Relaxed point defects in InNa5O4 (Pmmn)

Each is one defect in a periodic cell, named by the atoms that it adds and removes. Nearby atoms may have rearranged, and its site needn't be the most stable one. Unless it was free, the lattice is the bulk crystal's, which may come from another functional.

One In vacancy (In7Na40O32, net moment 1 μB), relaxed in r2SCAN:
79
Lattice="0 0 -10.9077 -7.5709 7.3663 -5.4538 15.1419 0 10.9077" pbc="T T T"
In -1.934 5.59 -12.162
O -3.684 5.553 -11.027
Na -5.662 5.519 -9.803
Na -3.015 3.764 -9.59
Na -0.455 7.218 -9.53
Na -3.416 7.285 -9.451
O 1.701 0.034 -8.725
O 2.062 3.901 -8.42
O -1.913 7.329 -7.754
O -2.018 3.782 -7.611
Na 0.262 3.717 -7.096
Na 3.326 0.091 -6.849
Na 0.308 0.171 -6.845
Na -7.016 6.977 -6.79
Na 3.258 7.353 -6.774
Na 3.344 3.6 -6.7
In 5.611 5.434 -6.657
In -1.964 5.586 -6.636
Na 5.625 1.804 -6.509
O -0.169 5.601 -5.556
O 7.34 5.243 -5.537
O 3.906 5.542 -5.475
O -3.714 5.574 -5.524
O 0.129 1.878 -5.379
O 3.642 1.809 -5.316
O 7.68 1.762 -5.346
Na 1.838 5.567 -4.4
In 1.866 1.858 -4.229
Na -0.456 3.788 -4.19
Na -3.385 3.803 -4.069
Na 7.088 3.562 -4.047
Na 4.181 3.787 -4.01
Na 4.166 7.342 -4.026
Na 7.043 6.773 -3.934
O 1.903 3.626 -3.157
O 1.853 0.113 -3.108
O 9.456 0.082 -3.12
O 9.437 3.58 -3.138
O -2.051 7.321 -2.378
O -1.849 3.797 -2.32
O 5.686 3.853 -2.296
O 5.649 7.313 -2.273
Na 0.421 3.933 -1.545
Na 7.938 0.106 -1.416
Na 13.028 1.83 -1.353
Na 3.388 3.687 -1.39
Na 7.968 3.688 -1.4
Na 10.858 3.668 -1.359
Na 3.272 0.216 -1.261
Na 5.707 1.9 -1.11
In 5.644 5.571 -1.147
O -0.119 5.655 -0.263
O 3.864 5.586 -0.091
O 7.443 5.592 -0.089
O 7.729 1.902 0.046
O 11.264 1.867 0.067
O 3.785 2.024 0.075
O 1.414 0.203 0.718
Na 1.77 5.555 1.047
In 9.483 1.909 1.176
Na 7.04 0.023 1.337
Na 3.997 0.073 1.325
Na 1.887 2.181 1.293
Na 4.157 3.842 1.449
Na 7.109 3.767 1.378
Na 7.164 7.327 1.428
Na 4.158 7.257 1.45
O 9.469 0.147 2.266
O 9.377 3.618 2.316
O 5.646 3.704 3.149
O 5.736 7.216 3.2
Na 7.976 0.14 3.983
Na 7.912 3.463 4.039
Na 10.909 3.631 4.021
Na 10.896 0.119 4.081
Na 13.2 1.87 4.436
O 11.218 1.85 5.597
Na 9.429 5.38 6.406
In 9.446 1.818 6.68
